Relaxed structures from a DFT study of XeF2 adsorbed on Ru(0001), with a quarter layer of O in hcp hollows (2×2)

They can include metastable forms and reference structures, such as a clean host or a free molecule. Learned potentials proposed many of the starting structures, and made any amorphous part.

A slab (F2O4Ru64Xe), relaxed in r2SCAN+rVV10 with the first 32 atoms held:
71
Lattice="10.788 0 0 -5.394 9.3427 0 0 0 28" pbc="T T F"
Ru 0 1.557 5
Ru 2.697 1.557 5
Ru 5.394 1.557 5
Ru 8.091 1.557 5
Ru -1.349 3.893 5
Ru 1.349 3.893 5
Ru 4.045 3.893 5
Ru 6.743 3.893 5
Ru -2.697 6.229 5
Ru 0 6.229 5
Ru 2.697 6.229 5
Ru 5.394 6.229 5
Ru -4.045 8.564 5
Ru -1.349 8.564 5
Ru 1.349 8.564 5
Ru 4.045 8.564 5
Ru 1.349 0.779 7.126
Ru 4.045 0.779 7.126
Ru 6.743 0.779 7.126
Ru 9.44 0.779 7.126
Ru 0 3.114 7.126
Ru 2.697 3.114 7.126
Ru 5.394 3.114 7.126
Ru 8.091 3.114 7.126
Ru -1.349 5.45 7.126
Ru 1.349 5.45 7.126
Ru 4.045 5.45 7.126
Ru 6.743 5.45 7.126
Ru -2.697 7.786 7.126
Ru 0 7.786 7.126
Ru 2.697 7.786 7.126
Ru 5.394 7.786 7.126
Ru 0.009 1.555 9.229
Ru 5.398 1.555 9.221
Ru -2.689 6.226 9.228
Ru 2.7 6.224 9.214
Ru 2.704 1.533 9.275
Ru 8.094 1.529 9.271
Ru -1.32 3.904 9.27
Ru 1.324 3.91 9.268
Ru 4.071 3.903 9.272
Ru 6.718 3.906 9.268
Ru 0.007 6.199 9.27
Ru 5.397 6.21 9.268
Ru -4.027 8.569 9.27
Ru -1.371 8.579 9.272
Ru 1.375 8.574 9.272
Ru 4.028 8.572 9.267
Ru 2.693 3.128 11.27
Ru 8.092 3.117 11.268
Ru 6.665 5.388 11.349
Ru 0.009 7.777 11.269
Ru 5.384 7.781 11.296
Ru 6.831 0.728 11.355
Ru 9.346 0.742 11.35
Ru 1.415 0.756 11.35
Ru 3.997 0.752 11.364
Ru 0 3.212 11.357
Ru 5.394 3.208 11.354
Ru -1.257 5.398 11.358
Ru 1.271 5.406 11.359
Ru 4.125 5.389 11.354
Ru -2.684 7.848 11.354
Ru 2.683 7.875 11.353
O -0.03 1.57 12.47
O 5.44 1.578 12.484
O -2.696 6.186 12.469
O 2.705 6.226 12.474
F 5.344 7.77 13.219
Xe -2.651 9.334 14
F 2.703 -0.001 16.166

A slab (F2O4Ru64Xe), relaxed in r2SCAN+rVV10 with the first 32 atoms held:
71
Lattice="10.788 0 0 -5.394 9.3427 0 0 0 28" pbc="T T F"
Ru 0 1.557 5
Ru 2.697 1.557 5
Ru 5.394 1.557 5
Ru 8.091 1.557 5
Ru -1.349 3.893 5
Ru 1.349 3.893 5
Ru 4.045 3.893 5
Ru 6.743 3.893 5
Ru -2.697 6.229 5
Ru 0 6.229 5
Ru 2.697 6.229 5
Ru 5.394 6.229 5
Ru -4.045 8.564 5
Ru -1.349 8.564 5
Ru 1.349 8.564 5
Ru 4.045 8.564 5
Ru 1.349 0.779 7.126
Ru 4.045 0.779 7.126
Ru 6.743 0.779 7.126
Ru 9.44 0.779 7.126
Ru 0 3.114 7.126
Ru 2.697 3.114 7.126
Ru 5.394 3.114 7.126
Ru 8.091 3.114 7.126
Ru -1.349 5.45 7.126
Ru 1.349 5.45 7.126
Ru 4.045 5.45 7.126
Ru 6.743 5.45 7.126
Ru -2.697 7.786 7.126
Ru 0 7.786 7.126
Ru 2.697 7.786 7.126
Ru 5.394 7.786 7.126
Ru 0.005 1.554 9.222
Ru 5.4 1.551 9.213
Ru -2.689 6.227 9.213
Ru 2.7 6.227 9.217
Ru 2.701 1.54 9.272
Ru 8.093 1.531 9.275
Ru -1.325 3.904 9.275
Ru 1.334 3.901 9.27
Ru 4.063 3.897 9.274
Ru 6.723 3.904 9.274
Ru 0.002 6.203 9.276
Ru 5.399 6.211 9.274
Ru -4.029 8.569 9.272
Ru -1.367 8.575 9.27
Ru 1.372 8.575 9.276
Ru 4.031 8.572 9.27
Ru 3.979 0.725 11.347
Ru 2.696 3.116 11.303
Ru 8.092 3.114 11.278
Ru 0.002 7.785 11.277
Ru 5.392 7.785 11.303
Ru -2.684 7.87 11.347
Ru 1.437 0.728 11.352
Ru 6.827 0.731 11.358
Ru 9.348 0.744 11.352
Ru -0.016 3.21 11.352
Ru 5.408 3.205 11.35
Ru -1.265 5.401 11.358
Ru 1.26 5.415 11.352
Ru 4.135 5.398 11.351
Ru 6.671 5.393 11.35
Ru 2.682 7.879 11.352
O 0.004 1.555 12.455
O 5.401 1.56 12.473
O -2.696 6.221 12.473
O 2.706 6.223 12.455
F 2.684 3.136 13.226
F 5.368 7.786 13.226
Xe 2.677 0.009 14.829

A slab (F2O4Ru64Xe), relaxed in r2SCAN+rVV10 with the first 32 atoms held:
71
Lattice="10.788 0 0 -5.394 9.3427 0 0 0 28" pbc="T T F"
Ru 0 1.557 5
Ru 2.697 1.557 5
Ru 5.394 1.557 5
Ru 8.091 1.557 5
Ru -1.349 3.893 5
Ru 1.349 3.893 5
Ru 4.045 3.893 5
Ru 6.743 3.893 5
Ru -2.697 6.229 5
Ru 0 6.229 5
Ru 2.697 6.229 5
Ru 5.394 6.229 5
Ru -4.045 8.564 5
Ru -1.349 8.564 5
Ru 1.349 8.564 5
Ru 4.045 8.564 5
Ru 1.349 0.779 7.126
Ru 4.045 0.779 7.126
Ru 6.743 0.779 7.126
Ru 9.44 0.779 7.126
Ru 0 3.114 7.126
Ru 2.697 3.114 7.126
Ru 5.394 3.114 7.126
Ru 8.091 3.114 7.126
Ru -1.349 5.45 7.126
Ru 1.349 5.45 7.126
Ru 4.045 5.45 7.126
Ru 6.743 5.45 7.126
Ru -2.697 7.786 7.126
Ru 0 7.786 7.126
Ru 2.697 7.786 7.126
Ru 5.394 7.786 7.126
Ru 0.008 1.554 9.243
Ru 5.4 1.556 9.24
Ru -2.693 6.227 9.243
Ru 2.702 6.224 9.209
Ru 2.704 1.54 9.258
Ru 8.095 1.529 9.271
Ru -1.319 3.904 9.268
Ru 1.324 3.909 9.269
Ru 4.072 3.902 9.273
Ru 6.718 3.905 9.269
Ru 0.006 6.199 9.27
Ru 5.398 6.205 9.268
Ru -4.03 8.568 9.254
Ru -1.363 8.576 9.255
Ru 1.375 8.573 9.273
Ru 4.025 8.575 9.266
Ru 1.42 0.744 11.342
Ru 3.984 0.744 11.341
Ru 2.694 3.135 11.267
Ru 8.091 3.116 11.27
Ru 0.015 7.775 11.267
Ru 5.379 7.778 11.293
Ru -2.692 7.858 11.341
Ru 6.833 0.727 11.358
Ru 9.354 0.737 11.355
Ru -0.001 3.211 11.356
Ru 5.395 3.21 11.357
Ru -1.258 5.397 11.358
Ru 1.268 5.404 11.356
Ru 4.125 5.397 11.355
Ru 6.664 5.396 11.355
Ru 2.692 7.872 11.353
O -0.021 1.579 12.473
O 5.426 1.569 12.471
O -2.685 6.192 12.471
O 2.69 6.217 12.484
F 2.741 0.021 13.009
Xe 5.348 7.763 14.068
F 5.358 7.779 16.276

A slab (F2O4Ru64Xe), relaxed in rev-vdW-DF2 with the first 32 atoms held:
71
Lattice="10.8452 0 0 -5.4226 9.3922 0 0 0 28.1484" pbc="T T F"
Ru 0 1.565 5.027
Ru 2.711 1.565 5.027
Ru 5.423 1.565 5.027
Ru 8.134 1.565 5.027
Ru -1.356 3.914 5.027
Ru 1.356 3.914 5.027
Ru 4.066 3.914 5.027
Ru 6.779 3.914 5.027
Ru -2.711 6.262 5.027
Ru 0 6.262 5.027
Ru 2.711 6.262 5.027
Ru 5.423 6.262 5.027
Ru -4.066 8.609 5.027
Ru -1.356 8.609 5.027
Ru 1.356 8.609 5.027
Ru 4.066 8.609 5.027
Ru 1.356 0.783 7.164
Ru 4.066 0.783 7.164
Ru 6.779 0.783 7.164
Ru 9.49 0.783 7.164
Ru 0 3.131 7.164
Ru 2.711 3.131 7.164
Ru 5.423 3.131 7.164
Ru 8.134 3.131 7.164
Ru -1.356 5.479 7.164
Ru 1.356 5.479 7.164
Ru 4.066 5.479 7.164
Ru 6.779 5.479 7.164
Ru -2.711 7.827 7.164
Ru 0 7.827 7.164
Ru 2.711 7.827 7.164
Ru 5.423 7.827 7.164
Ru 2.713 1.55 9.322
Ru 8.14 1.541 9.326
Ru 0.002 1.561 9.258
Ru 5.43 1.564 9.265
Ru -1.334 3.923 9.329
Ru 1.343 3.92 9.322
Ru 4.082 3.919 9.32
Ru 6.759 3.926 9.324
Ru 0.001 6.246 9.324
Ru 5.427 6.237 9.321
Ru -2.71 6.257 9.258
Ru 2.719 6.26 9.265
Ru -4.046 8.619 9.322
Ru -1.368 8.616 9.32
Ru 1.371 8.614 9.32
Ru 4.047 8.623 9.319
Ru 5.422 7.825 11.337
Ru 1.431 0.721 11.411
Ru 3.985 0.736 11.405
Ru 6.868 0.737 11.407
Ru 9.421 0.732 11.408
Ru 2.713 3.131 11.372
Ru 8.133 3.129 11.374
Ru -0.006 3.217 11.403
Ru 5.427 3.222 11.404
Ru -1.275 5.427 11.407
Ru 1.276 5.433 11.407
Ru 4.161 5.443 11.413
Ru 6.7 5.447 11.409
Ru 0.002 7.828 11.373
Ru -2.728 7.914 11.409
Ru 2.727 7.918 11.41
O 0.007 1.565 12.54
O 5.426 1.561 12.521
O -2.702 6.259 12.54
O 2.714 6.257 12.524
F 2.721 3.136 13.307
F 0.008 7.837 13.308
Xe 8.129 3.126 14.356

A slab (F2O4Ru64Xe), relaxed in vdW-DF2 with the first 32 atoms held:
71
Lattice="11.1785 0 0 -5.5893 9.6809 0 0 0 29.0136" pbc="T T F"
Ru 0 1.613 5.181
Ru 2.795 1.613 5.181
Ru 5.589 1.613 5.181
Ru 8.384 1.613 5.181
Ru -1.398 4.034 5.181
Ru 1.398 4.034 5.181
Ru 4.191 4.034 5.181
Ru 6.987 4.034 5.181
Ru -2.795 6.455 5.181
Ru 0 6.455 5.181
Ru 2.795 6.455 5.181
Ru 5.589 6.455 5.181
Ru -4.191 8.874 5.181
Ru -1.398 8.874 5.181
Ru 1.398 8.874 5.181
Ru 4.191 8.874 5.181
Ru 1.398 0.807 7.384
Ru 4.191 0.807 7.384
Ru 6.987 0.807 7.384
Ru 9.782 0.807 7.384
Ru 0 3.227 7.384
Ru 2.795 3.227 7.384
Ru 5.589 3.227 7.384
Ru 8.384 3.227 7.384
Ru -1.398 5.647 7.384
Ru 1.398 5.647 7.384
Ru 4.191 5.647 7.384
Ru 6.987 5.647 7.384
Ru -2.795 8.068 7.384
Ru 0 8.068 7.384
Ru 2.795 8.068 7.384
Ru 5.589 8.068 7.384
Ru 0.001 1.609 9.534
Ru 5.596 1.613 9.542
Ru -2.794 6.449 9.534
Ru 2.802 6.453 9.542
Ru 2.796 1.596 9.615
Ru 8.389 1.586 9.616
Ru -1.373 4.045 9.619
Ru 1.382 4.042 9.612
Ru 4.208 4.04 9.611
Ru 6.963 4.048 9.612
Ru 0.001 6.437 9.615
Ru 5.594 6.424 9.611
Ru -4.167 8.886 9.614
Ru -1.412 8.882 9.611
Ru 1.413 8.88 9.611
Ru 4.168 8.89 9.607
Ru 2.796 3.227 11.715
Ru 8.382 3.226 11.703
Ru 0.001 8.069 11.715
Ru 5.588 8.066 11.678
Ru 1.485 0.735 11.768
Ru 4.095 0.751 11.762
Ru 7.096 0.756 11.762
Ru 9.699 0.751 11.762
Ru -0.011 3.328 11.758
Ru 5.6 3.336 11.758
Ru -1.306 5.582 11.762
Ru 1.303 5.593 11.761
Ru 4.304 5.605 11.768
Ru 6.897 5.605 11.762
Ru -2.814 8.168 11.764
Ru 2.813 8.175 11.763
O 0.003 1.612 12.88
O 5.598 1.611 12.854
O -2.788 6.447 12.88
O 2.8 6.45 12.858
F 2.809 3.23 13.692
F 0.01 8.076 13.692
Xe 8.372 3.221 15.089
